Relaxed structures: amorphous SiO2/HfO2 with an oxide layer of 75% C and 25% Ge

Each slab has the added oxide between SiO2 below and HfO2 above. Learned potentials melted, quenched and relaxed it. DFT then relaxed only its middle, for up to 12 steps.

A slab (C6Ge2Hf24O112Si24), relaxed in r2SCAN:
168
Lattice="10.5 0 0 0 10.5 0 0 0 30" pbc="T T F"
O 2.688 8.373 5.181
O 5.634 8.903 5.221
O 8.114 7.74 5.278
O 8.917 5.226 5.513
O 0.233 7.231 5.502
O 9.83 2.774 5.725
O 7.098 3.295 5.929
O 2.514 5.866 5.851
Si 9.237 6.753 5.941
Si 4.132 8.754 5.883
O 1.936 1.716 6.001
Si 1.753 7.309 6.028
Si 7.04 8.724 6.025
O 4.581 2.198 6.19
Si 8.638 3.799 6.226
O 4.945 4.82 6.171
O 7.721 10.191 6.244
O 3.812 10.216 6.49
O 10.269 0.332 6.597
Si 0.407 1.832 6.553
Si 5.612 3.394 6.595
Si 3.354 1.25 6.702
Si 3.883 5.871 6.746
O 4.424 7.41 6.771
Si 8.854 0.055 7.356
O 6.888 8.104 7.546
O 9.16 6.843 7.564
O 1.863 7.658 7.648
O 8.757 3.938 7.853
O 0.353 2.418 8.091
O 8.46 1.379 8.206
O 5.71 3.415 8.199
O 3.043 1.366 8.27
O 3.432 5.638 8.301
Si 8.254 7.881 8.418
O 9.001 9.326 8.401
Si 9.342 2.672 8.684
Si 2.546 6.866 8.926
Si 5.253 3.569 9.719
Si 3.064 1.655 9.832
O 1.32 6.273 9.806
O 8.024 7.335 9.904
O 3.7 3.15 10.012
O 3.457 7.75 9.977
O 9.256 2.887 10.276
O 5.576 5.057 10.275
O 4.051 0.591 10.554
O 1.626 1.423 10.563
O 6.18 2.527 10.552
O 0.178 8.556 10.553
O 9.112 0.394 11.058
Si 0.744 7.098 11.069
Si 8.437 7.083 11.46
Si 9.178 1.945 11.602
O 9.901 6.348 11.623
Si 3.563 7.733 11.629
Si 9.852 9.542 11.57
Si 5.788 5.485 11.831
Si 1.278 1.057 12.131
O 7.228 6.213 12.079
O 2.02 7.343 12.087
Si 4.101 0.328 12.151
Si 6.272 2.507 12.166
O 4.594 6.561 12.151
O 8.681 8.555 12.164
O 4.053 9.182 12.246
O 0.061 2.104 12.475
O 7.858 2.278 12.498
O 0.586 10.114 12.473
O 5.364 1.239 12.717
O 5.79 4.03 12.651
O 2.747 0.987 12.845
O 1.565 4.818 13.965
O 6.353 9.218 14.368
C 2.343 5.506 14.488
C 7.422 9.623 14.564
O 8.496 10.062 14.701
O 6.76 6.092 15.007
O 3.14 6.198 14.982
O 3.303 9.6 15.352
O 3.324 3.024 15.712
C 6.369 5.466 15.891
C 2.804 8.926 16.143
C 2.664 2.312 16.322
O 9.943 7.242 16.404
O 9.574 1.572 16.634
C 8.436 1.533 16.787
O 5.951 4.809 16.762
O 2.007 1.532 16.904
O 7.277 1.482 16.942
O 2.295 8.233 16.93
O 7.542 8.784 17.131
O 1.078 4.834 17.167
Ge 10.126 5.75 17.338
Ge 9.186 8.41 17.518
O 8.576 5.083 17.735
O 10.492 9.331 18.33
O 0.405 6.534 18.899
O 8.617 7.408 18.931
O 5.556 10.206 18.942
O 3 3.119 18.984
O 5.734 3.069 18.961
O 5.99 6.599 18.993
O 8.196 2.911 19.125
O 0.497 3.062 19.07
Hf 6.972 4.711 19.1
O 2.948 6.604 19.089
O 2.63 10.104 19.053
Hf 6.82 8.5 19.192
O 8.106 10.245 19.166
Hf 1.763 1.484 19.291
Hf 1.671 4.79 19.26
Hf 1.671 8.258 19.294
Hf 6.824 1.348 19.465
O 0.177 1.1 20.488
Hf 9.577 3.04 20.512
Hf 4.347 3.165 20.538
Hf 4.411 6.577 20.506
Hf 4.211 10.1 20.508
Hf 9.549 6.62 20.574
Hf 9.456 9.992 20.572
O 5.493 4.845 20.703
O 0.202 4.872 20.731
O 5.355 8.399 20.694
O 8.159 4.978 20.791
O 0.233 8.344 20.757
O 5.385 1.357 20.874
O 2.866 1.417 20.96
O 2.948 4.823 20.971
O 2.874 8.391 20.973
O 8.066 8.373 21.044
O 8.166 1.354 21.077
O 4.036 3.125 22.654
O 9.287 3.117 22.656
O 4.042 6.617 22.654
O 9.29 6.62 22.653
O 4.04 10.115 22.657
O 9.29 10.117 22.655
O 1.517 6.62 22.845
O 6.764 10.117 22.847
O 1.511 3.118 22.851
O 6.761 3.119 22.85
O 6.766 6.62 22.853
O 1.514 10.119 22.851
Hf 2.627 1.369 23.14
Hf 7.878 1.369 23.14
Hf 2.629 4.87 23.138
Hf 7.878 4.869 23.139
Hf 2.633 8.37 23.14
Hf 7.882 8.369 23.141
Hf 0.041 3.117 24.24
Hf 5.29 3.119 24.237
Hf 0.048 6.618 24.235
Hf 5.295 6.618 24.239
Hf 0.045 10.116 24.239
Hf 5.298 10.117 24.238
O 4.001 1.374 24.609
O 9.25 1.369 24.613
O 3.998 4.872 24.614
O 9.251 4.872 24.61
O 4.006 8.368 24.614
O 9.256 8.37 24.613
O 1.19 1.367 24.667
O 6.441 1.367 24.663
O 1.191 4.869 24.661
O 6.44 4.867 24.664
O 1.197 8.367 24.663
O 6.447 8.37 24.665

A slab (C6Ge2Hf24O112Si24), relaxed in r2SCAN:
168
Lattice="10.5 0 0 0 10.5 0 0 0 30" pbc="T T F"
O 8.064 9.692 5.214
O 6.904 7.275 5.455
O 8.141 2.042 5.655
O 1.685 6.778 5.725
O 9.667 7.594 5.729
O 1.143 9.414 5.718
O 4.306 6.373 5.851
Si 8.178 8.204 5.919
O 1.596 1.596 6.032
O 2.412 4.269 6.093
Si 8.206 0.493 6.208
Si 0.683 7.931 6.253
O 10.346 3.455 6.407
Si 2.838 5.842 6.378
Si 5.647 7.048 6.507
Si 0.858 0.258 6.6
O 9.749 0.4 6.723
Si 1.409 3.101 6.665
Si 8.802 3.103 6.731
O 8.108 4.556 6.906
O 5.395 8.51 7.236
O 6.993 0.261 7.303
O 7.948 8.412 7.539
O 6.148 6.028 7.655
O 0.767 7.976 7.883
O 2.857 6.079 7.972
Si 6.639 9.309 7.972
O 8.52 2.298 8.128
O 1.36 10.481 8.123
Si 7.375 5.182 8.224
O 1.627 2.932 8.252
Si 0.899 9.18 8.974
O 6.852 3.969 9.158
Si 2.755 2.553 9.397
O 8.113 6.099 9.363
O 4.028 1.431 9.458
Si 7.729 2.674 9.474
O 3.543 3.969 9.509
Si 3.192 5.549 9.458
O 7.027 9.346 9.573
O 9.897 9.477 9.595
O 4.508 6.387 9.851
O 6.537 1.728 9.99
O 1.977 8.883 10.097
Si 8.496 9.277 10.409
O 8.928 2.981 10.518
O 1.816 2.087 10.63
O 2.043 5.839 10.59
Si 5.116 1.447 10.753
Si 7.867 6.423 10.958
O 8.652 7.833 11.162
Si 4.813 6.981 11.318
O 4.222 8.507 11.375
O 6.385 6.818 11.52
O 8.395 10.493 11.497
Si 2.659 8.945 11.557
O 4.101 2.172 11.838
O 5.828 0.463 11.885
O 8.285 5.125 11.859
Si 2.565 1.614 12
Si 8.706 3.553 12.023
O 2.523 10.47 12.111
Si 2.307 6.162 12.187
Si 7.336 0.817 12.422
O 3.937 6.089 12.381
O 1.939 7.755 12.441
O 7.598 2.454 12.558
O 9.982 3.491 12.989
O 1.564 5.083 13.114
O 1.836 2.382 13.195
Si 0.949 3.664 13.658
O 7.536 0.31 13.956
O 4.773 8.323 14.136
C 5.892 8.204 14.427
O 2.962 0.371 14.746
O 9.82 7.338 14.686
O 7.005 8.061 14.711
C 1.956 10.388 15.046
O 5.861 2.415 15.347
O 0.945 3.553 15.255
O 0.958 9.87 15.329
Ge 7.284 1.163 15.449
O 6.436 5.274 15.409
O 2.104 6.844 15.461
C 9.449 7.976 15.569
C 5.374 5.192 15.855
C 5.138 1.556 16.05
C 2.715 7.652 16.003
O 5.751 0.386 16.134
O 4.297 5.144 16.303
O 8.545 1.608 16.443
O 9.064 8.662 16.432
O 3.359 8.507 16.479
O 4.07 1.836 16.598
Ge 0.522 3.945 16.907
O 9.745 5.086 16.901
O 1.98 4.133 17.907
O 10.442 2.797 18.14
O 7.525 7.062 18.361
O 7.549 10.415 18.415
O 2.353 10.457 18.434
O 7.743 3.55 18.473
O 2.306 7.018 18.454
O 4.769 6.985 18.495
O 10.045 10.434 18.514
Hf 8.712 1.637 18.613
O 4.653 3.505 18.62
O 10.033 7.121 18.598
O 4.82 10.407 18.56
Hf 3.682 1.583 18.739
Hf 8.686 5.442 18.651
Hf 3.524 5.324 18.825
Hf 3.49 8.736 18.873
Hf 8.77 8.766 18.853
Hf 0.916 0.039 19.938
O 2.119 1.902 20.001
Hf 0.881 3.483 19.965
Hf 6.233 3.52 19.967
Hf 0.94 6.999 19.985
Hf 6.16 7.003 19.981
Hf 6.225 10.464 20.011
O 7.298 1.734 20.14
O 10.009 5.109 20.238
O 7.269 5.294 20.21
O 2.087 5.18 20.251
O 7.331 8.716 20.301
O 2.045 8.758 20.273
O 4.802 1.671 20.433
O 10.031 1.792 20.398
O 4.774 5.288 20.454
O 4.774 8.71 20.46
O 10.046 8.795 20.474
O 0.676 3.493 22.097
O 5.932 3.49 22.106
O 0.68 6.989 22.097
O 5.931 6.983 22.102
O 0.676 10.486 22.097
O 5.925 10.492 22.104
O 3.401 3.489 22.291
O 8.652 3.493 22.302
O 3.404 6.989 22.299
O 8.653 6.992 22.294
O 3.4 10.492 22.299
O 8.646 10.489 22.289
Hf 4.516 1.741 22.588
Hf 9.762 1.739 22.577
Hf 4.518 5.238 22.585
Hf 9.767 5.243 22.583
Hf 4.514 8.74 22.585
Hf 9.766 8.743 22.579
Hf 1.928 3.488 23.681
Hf 7.18 3.49 23.692
Hf 1.928 6.988 23.685
Hf 7.181 6.989 23.687
Hf 1.925 10.489 23.684
Hf 7.179 10.488 23.686
O 0.629 1.739 24.05
O 3.071 1.744 24.11
O 5.882 1.743 24.065
O 8.324 1.735 24.105
O 0.63 5.244 24.06
O 3.073 5.235 24.104
O 5.883 5.239 24.063
O 8.326 5.244 24.11
O 0.633 8.741 24.054
O 3.074 8.738 24.11
O 5.885 8.739 24.056
O 8.327 8.742 24.107

A slab (C6Ge2Hf24O112Si24), relaxed in r2SCAN:
168
Lattice="10.5 0 0 0 10.5 0 0 0 30" pbc="T T F"
O 3.106 8.949 5.174
O 0.48 10.253 5.203
O 5.95 8.423 5.325
O 4.925 0.256 5.655
O 8.492 9.428 5.762
O 8.967 1.576 5.903
Si 4.584 9.181 5.852
Si 1.683 9.349 5.897
O 7.892 6.78 6
Si 9.61 0.079 6.082
Si 7.364 8.308 6.169
O 0.907 7.991 6.29
O 6.48 2.259 6.418
O 8.209 4.13 6.594
O 10.202 5.732 6.713
Si 8.014 2.541 6.825
Si 5.309 1.259 6.859
Si 8.597 5.654 6.944
O 3.987 2.076 7.227
O 2.145 10.183 7.209
Si 0.682 6.831 7.369
O 4.511 8.769 7.446
O 10.131 0.107 7.639
O 2.105 6.207 7.74
O 7.072 8.589 7.753
O 5.833 0.377 8.121
Si 1.116 0.447 8.202
O 1.533 2.036 8.187
O 8.243 2.182 8.397
Si 3.064 2.583 8.425
Si 5.747 9.278 8.391
O 3.358 4.165 8.493
O 8.265 6.064 8.494
O 0.012 7.313 8.774
O 6.131 3.634 8.984
Si 2.675 5.5 9.06
Si 7.377 2.761 9.624
Si 9.137 6.882 9.601
O 1.185 10.191 9.611
O 3.927 6.357 9.728
O 3.789 2.208 9.86
O 5.637 8.987 9.944
Si 5.144 3.056 10.204
O 8.113 7.974 10.256
O 1.794 5.027 10.364
O 6.312 1.952 10.619
O 8.39 3.46 10.649
O 9.644 6.097 10.906
Si 6.716 8.373 10.983
O 9.508 0.272 11.068
Si 0.6 10.359 11.089
O 5.027 4.373 11.154
Si 4.63 5.975 11.162
O 5.862 7.034 11.529
O 1.599 0.968 11.713
O 0.644 8.979 11.947
O 7.149 9.651 11.95
Si 2.117 4.926 11.993
O 10.408 2.883 12.105
Si 8.84 3.173 12.18
Si 8.41 0.178 12.29
O 3.408 5.907 12.261
Si 9.812 5.883 12.499
O 2.335 3.389 12.552
O 8.126 1.754 12.706
Si 1.222 2.193 12.701
O 0.848 5.492 12.798
O 8.757 4.675 12.88
O 4.573 1.555 13.254
O 9.677 7.293 13.342
Si 10.372 8.775 13.375
O 9.178 9.893 13.508
C 4.735 0.526 13.758
O 0.787 1.408 14.059
O 4.893 9.991 14.27
O 0.945 9.155 14.567
O 6.602 3.47 14.893
O 9.458 3.689 15.28
Ge 1.03 0.271 15.364
O 1.164 3.484 15.539
O 2.038 6.528 15.614
O 8.358 7.932 15.739
C 6.931 4.055 15.824
O 5.158 7.477 15.844
C 10.453 3.976 15.911
O 2.496 1.069 16.074
C 7.807 8.829 16.195
C 4.401 8.176 16.343
C 1.392 7.107 16.378
O 0.024 0.009 16.741
Ge 2.209 2.7 16.732
O 7.21 9.732 16.652
O 7.197 4.685 16.776
O 3.592 8.882 16.828
O 0.011 4.779 16.933
O 3.574 3.692 17.049
O 0.789 7.713 17.172
O 1.357 2.715 18.304
O 8.839 8.629 18.646
O 5.465 5.848 18.714
O 5.528 8.6 18.735
Hf 10.455 9.927 18.678
O 1.998 0.104 18.81
O 5.471 0.609 18.754
O 8.806 0.626 18.789
O 5.622 3.344 18.776
O 8.882 3.335 18.759
O 2.004 5.516 18.829
Hf 3.904 4.511 18.854
O 8.926 5.843 18.854
Hf 0.084 4.486 18.954
Hf 3.869 9.87 19.037
Hf 7.246 4.527 19.137
Hf 7.184 9.78 19.133
O 0.452 8.239 19.922
O 3.531 2.967 20.14
O 3.488 8.225 20.106
Hf 1.842 1.748 20.176
Hf 5.46 7.157 20.233
Hf 9.032 7.253 20.206
Hf 5.469 1.973 20.259
Hf 8.945 1.972 20.283
Hf 1.942 6.899 20.308
O 0.262 3.056 20.484
O 0.135 0.492 20.606
O 7.22 3.089 20.632
O 7.233 8.314 20.551
O 3.746 0.497 20.715
O 7.145 0.548 20.741
O 0.174 5.787 20.726
O 3.776 5.756 20.727
O 7.135 5.805 20.726
O 1.937 1.676 22.373
O 5.439 1.675 22.376
O 8.939 1.677 22.376
O 1.94 6.928 22.382
O 5.439 6.923 22.379
O 8.942 6.928 22.379
O 1.942 4.4 22.571
O 5.441 4.397 22.573
O 8.942 4.4 22.576
O 1.942 9.648 22.574
O 5.442 9.647 22.571
O 8.94 9.648 22.573
Hf 0.19 0.263 22.857
Hf 3.693 0.261 22.856
Hf 7.192 0.263 22.86
Hf 0.191 5.515 22.864
Hf 3.692 5.514 22.861
Hf 7.192 5.512 22.861
Hf 1.941 2.925 23.959
Hf 5.44 2.925 23.962
Hf 8.941 2.925 23.962
Hf 1.94 8.177 23.967
Hf 5.441 8.176 23.963
Hf 8.94 8.176 23.963
O 0.191 1.63 24.329
O 3.691 1.629 24.327
O 7.192 1.629 24.334
O 0.19 6.881 24.337
O 3.692 6.88 24.335
O 7.191 6.88 24.332
O 0.194 4.07 24.386
O 3.691 4.071 24.387
O 7.19 4.071 24.388
O 0.19 9.324 24.386
O 3.692 9.322 24.387
O 7.189 9.322 24.387

A slab (C6Ge2Hf24O112Si24), relaxed in r2SCAN:
168
Lattice="10.5 0 0 0 10.5 0 0 0 30" pbc="T T F"
O 5.563 3.87 5.148
O 8.309 4.967 5.162
O 2.836 3.386 5.382
O 0.028 6.51 5.421
O 0.514 9.245 5.537
O 0.252 3.848 5.645
O 1.137 1.319 5.84
Si 7.028 4.199 5.85
Si 9.777 5.136 5.884
O 6.629 0.207 6.042
Si 4.324 3.213 6.024
O 9.182 0.542 6.061
O 7.637 2.713 6.058
Si 1.472 2.885 6.118
O 4.456 1.588 6.153
O 4.326 9.26 6.201
Si 0.607 7.782 6.252
Si 0.201 0.11 6.372
Si 5.103 0.162 6.594
Si 7.81 1.194 6.558
O 2.194 7.564 6.57
O 6.644 5.121 7.145
Si 3.623 8.075 7.14
O 4.365 4.037 7.446
O 4.559 6.758 7.354
O 9.522 5.233 7.471
O 10.154 7.907 7.575
O 1.792 2.909 7.71
Si 5.218 5.362 7.913
O 0.399 10.289 7.994
O 5.194 0.178 8.202
O 7.838 1.337 8.159
O 3.38 8.829 8.566
Si 10.381 8.952 8.807
Si 10.069 4.958 8.997
Si 1.926 3.283 9.241
O 1.21 4.768 9.159
O 9.203 3.598 9.274
Si 4.567 9.732 9.326
Si 8.288 2.256 9.422
O 5.341 5.338 9.481
O 8.713 8.787 9.505
O 5.885 8.935 9.835
O 3.39 2.83 9.863
O 6.877 2.732 10.041
O 0.819 8.424 9.973
O 9.878 6.152 10.118
O 0.958 2.52 10.289
Si 7.333 8.434 10.417
O 3.916 0.192 10.452
O 9.038 1.316 10.522
O 6.858 6.888 10.859
Si 3.759 1.7 11.037
Si 5.676 5.76 10.998
Si 0.268 7.246 10.988
Si 6.502 2.928 11.599
O 4.174 5.992 11.632
O 1.599 6.66 11.661
O 5.098 2.156 11.826
O 6.312 4.519 11.841
Si 1.338 2.734 11.859
O 7.554 9.142 11.868
Si 9.133 1.572 12.127
O 2.536 1.663 12.125
O 2.043 4.183 12.095
O 9.88 8.003 12.1
Si 2.705 5.667 12.288
O 7.721 2.32 12.513
O 10.423 2.478 12.606
O 9.407 0.15 12.843
Si 8.886 9.098 12.793
O 8.766 5.293 13.472
C 7.758 5.721 13.861
O 2.894 5.858 13.876
O 6.75 6.157 14.241
O 8.698 8.68 14.332
O 0.965 7.785 14.741
Ge 2.268 6.738 15.223
O 5.769 3.352 15.439
O 8.739 1.719 15.596
C 9.473 0.857 15.793
O 3.695 7.624 15.825
Hf 9.88 8.043 15.828
O 6.11 10.084 15.811
O 10.226 10.483 16.018
C 5.098 3.603 16.337
O 9.084 6.318 16.254
C 6.9 9.505 16.404
O 1.62 5.717 16.461
O 2.9 1.293 16.62
O 7.798 8.994 16.983
C 4.144 7.605 17.105
C 2.028 1.814 17.161
O 4.376 3.849 17.227
O 5.319 7.815 17.315
O 1.124 2.387 17.641
O 0.383 8.15 17.598
O 7.841 4.152 17.789
Ge 8.75 5.6 17.796
O 3.246 7.35 18.023
Hf 1.486 6.379 18.331
O 10.252 5.159 18.725
O 8.344 6.867 18.98
O 1.944 10.419 19.12
O 2.335 4.802 19.154
O 6.355 10.321 19.17
O 5.901 4.992 19.377
Hf 0.481 9.194 19.402
O 9.229 10.061 19.39
O 9.368 2.636 19.543
O 5.532 2.47 19.732
Hf 7.387 3.453 19.672
Hf 4.133 3.996 19.709
Hf 7.371 8.724 19.747
Hf 0.754 3.468 19.893
O 2.751 2.518 20.076
O 0.59 7.294 20.113
O 5.656 7.853 20.183
Hf 5.932 0.751 20.826
Hf 2.311 0.734 20.912
Hf 9.295 1.009 20.928
Hf 9.485 6.229 20.892
Hf 6.106 6.193 20.998
O 7.564 2.028 21.149
O 7.836 4.811 21.14
O 0.602 1.948 21.196
O 0.356 4.715 21.343
O 7.912 7.393 21.337
O 0.623 9.94 21.348
O 4.132 10.456 21.336
O 4.364 4.884 21.402
O 7.599 10.012 21.394
O 5.914 0.749 23.041
O 2.409 0.751 23.042
O 9.412 0.753 23.042
O 2.418 6.002 23.055
O 5.917 6.001 23.055
O 9.42 6.006 23.061
O 2.413 3.475 23.246
O 5.916 3.474 23.243
O 9.415 3.478 23.25
O 2.418 8.722 23.238
O 5.916 8.72 23.239
O 9.417 8.725 23.247
Hf 0.666 4.593 23.543
Hf 4.165 4.59 23.535
Hf 7.665 4.592 23.54
Hf 0.667 9.84 23.523
Hf 4.167 9.838 23.521
Hf 7.665 9.838 23.525
Hf 2.412 2 24.63
Hf 5.914 2 24.628
Hf 9.413 2 24.631
Hf 2.419 7.255 24.637
Hf 5.916 7.254 24.638
Hf 9.419 7.257 24.643
O 0.661 0.705 24.998
O 4.164 0.707 24.993
O 7.662 0.705 24.998
O 0.674 5.959 25.018
O 4.169 5.958 25.01
O 7.667 5.959 25.015
O 0.663 3.147 25.064
O 4.163 3.148 25.059
O 7.662 3.147 25.062
O 0.67 8.403 25.057
O 4.167 8.403 25.058
O 7.665 8.402 25.059

A slab (C6Ge2Hf24O112Si24), relaxed in r2SCAN:
168
Lattice="10.5 0 0 0 10.5 0 0 0 30" pbc="T T F"
O 8.124 0.929 5.213
O 9.106 3.44 5.413
O 7.974 6.078 5.356
O 7.489 8.835 5.43
O 5.513 0.102 5.526
O 0.269 1.223 5.484
Si 9.298 1.867 5.851
Si 7.098 10.354 5.874
O 2.879 0.58 6.025
O 4.642 2.486 6.117
Si 8.251 4.642 6.135
O 5.643 7.14 6.15
Si 7.268 7.373 6.11
O 6.774 4.021 6.335
O 1.047 9.253 6.289
Si 1.318 0.357 6.405
Si 4.408 0.924 6.409
O 4.247 4.987 6.372
O 2.831 7.26 6.469
Si 5.257 3.793 6.804
Si 4.265 6.544 6.792
Si 1.547 7.996 7.195
O 7.22 0.104 7.486
O 9.171 1.807 7.471
O 9.016 5.047 7.524
O 0.276 7.023 7.478
O 8.074 7.434 7.543
O 1.049 0.831 7.942
O 4.71 0.629 7.999
Si 9.333 6.546 8.098
O 5.75 8.758 8.303
O 5.366 3.629 8.416
O 4.401 6.579 8.414
Si 6.03 10.327 8.54
Si 10.263 1.562 8.623
O 2.059 8.61 8.603
O 2.837 3.448 8.976
O 0.189 3.047 9.112
Si 5.223 7.621 9.319
Si 4.339 3.618 9.639
O 9.145 6.474 9.674
O 9.82 0.566 9.879
Si 1.499 3.488 9.927
O 6.394 0.112 10.088
O 6.477 6.988 10.119
Si 2.577 8.669 10.133
O 7.346 4.391 10.323
Si 7.729 5.863 10.299
O 4.158 8.323 10.316
O 4.544 2.339 10.612
O 4.379 4.927 10.641
O 1.256 4.918 10.668
O 2.339 10.157 10.723
O 1.797 7.523 10.947
O 1.7 2.337 11.03
Si 9.693 10.448 11.398
O 9.705 8.798 11.58
Si 6.667 0.049 11.69
Si 1.934 0.896 11.695
Si 1.524 6.138 11.71
O 8.129 6.534 11.818
O 8.232 0.357 11.975
Si 4.524 2.112 12.209
O 6.223 9.044 12.23
O 0.462 0.48 12.285
Si 4.352 5.136 12.252
O 5.803 1.153 12.514
Si 9.388 7.502 12.508
O 2.845 5.712 12.604
O 0.165 6.5 12.594
Ge 6.755 7.439 12.636
O 3.204 1.238 12.676
O 5.476 6.245 12.813
O 4.562 3.622 12.905
O 8.216 7.856 13.667
O 2.863 8.483 14.223
O 7.481 2.911 14.856
O 0.042 8.111 14.92
O 10.01 5.011 15.315
O 4.096 5.687 15.394
C 2.68 8.397 15.358
O 6.417 10.497 15.364
C 8.945 5.42 15.527
O 0.457 10.156 15.644
C 6.663 2.967 15.661
O 7.866 5.792 15.756
C 10.3 8.954 15.768
C 3.266 5.116 15.96
C 6.194 9.534 15.958
O 5.823 3.025 16.474
O 2.401 4.555 16.502
O 2.572 8.32 16.529
O 5.919 8.54 16.523
O 9.49 8.835 16.763
Ge 0.643 0.746 17.035
O 1.987 1.815 17.101
O 9.79 1.754 17.36
O 0.865 10.005 18.368
O 4.165 4.323 18.548
O 4.081 7.072 18.548
O 7.544 7.066 18.529
O 4.218 1.836 18.592
O 7.466 1.818 18.612
Hf 2.504 3.066 18.624
O 0.567 4.072 18.643
O 7.59 4.307 18.552
O 0.617 7.237 18.553
O 7.505 9.544 18.637
O 4.114 9.557 18.638
Hf 9.198 3.031 18.797
Hf 9.209 8.204 18.752
Hf 2.412 8.222 18.887
Hf 5.845 2.98 18.979
Hf 5.821 8.236 18.959
O 2.162 1.576 20.016
Hf 0.595 5.61 20.043
Hf 4.076 0.439 20.062
Hf 7.569 0.412 20.073
Hf 4.078 5.641 20.088
Hf 7.601 5.651 20.079
Hf 0.589 0.353 20.213
O 9.464 1.537 20.166
O 9.348 6.733 20.237
O 2.335 6.777 20.326
O 5.829 1.52 20.449
O 5.837 6.779 20.368
O 9.421 9.461 20.44
O 2.395 4.255 20.49
O 2.294 9.486 20.539
O 9.307 4.241 20.552
O 5.851 4.252 20.562
O 5.825 9.504 20.567
O 0.594 0.124 22.214
O 4.094 0.131 22.211
O 7.594 0.131 22.213
O 0.598 5.373 22.218
O 4.095 5.382 22.215
O 7.593 5.383 22.218
O 0.596 2.848 22.408
O 4.095 2.856 22.411
O 7.598 2.857 22.406
O 0.594 8.098 22.399
O 4.095 8.104 22.413
O 7.594 8.104 22.411
Hf 2.345 3.969 22.701
Hf 5.846 3.973 22.696
Hf 9.348 3.971 22.7
Hf 2.343 9.218 22.692
Hf 5.844 9.221 22.698
Hf 9.345 9.22 22.693
Hf 0.594 1.38 23.799
Hf 4.093 1.383 23.797
Hf 7.595 1.387 23.795
Hf 0.595 6.635 23.797
Hf 4.094 6.633 23.802
Hf 7.594 6.636 23.802
O 2.343 0.088 24.164
O 5.842 0.093 24.167
O 9.343 0.09 24.166
O 2.342 2.53 24.229
O 5.847 2.533 24.221
O 9.345 2.532 24.226
O 2.347 5.34 24.172
O 5.843 5.342 24.17
O 9.345 5.342 24.171
O 2.339 7.782 24.223
O 5.845 7.784 24.23
O 9.348 7.785 24.222
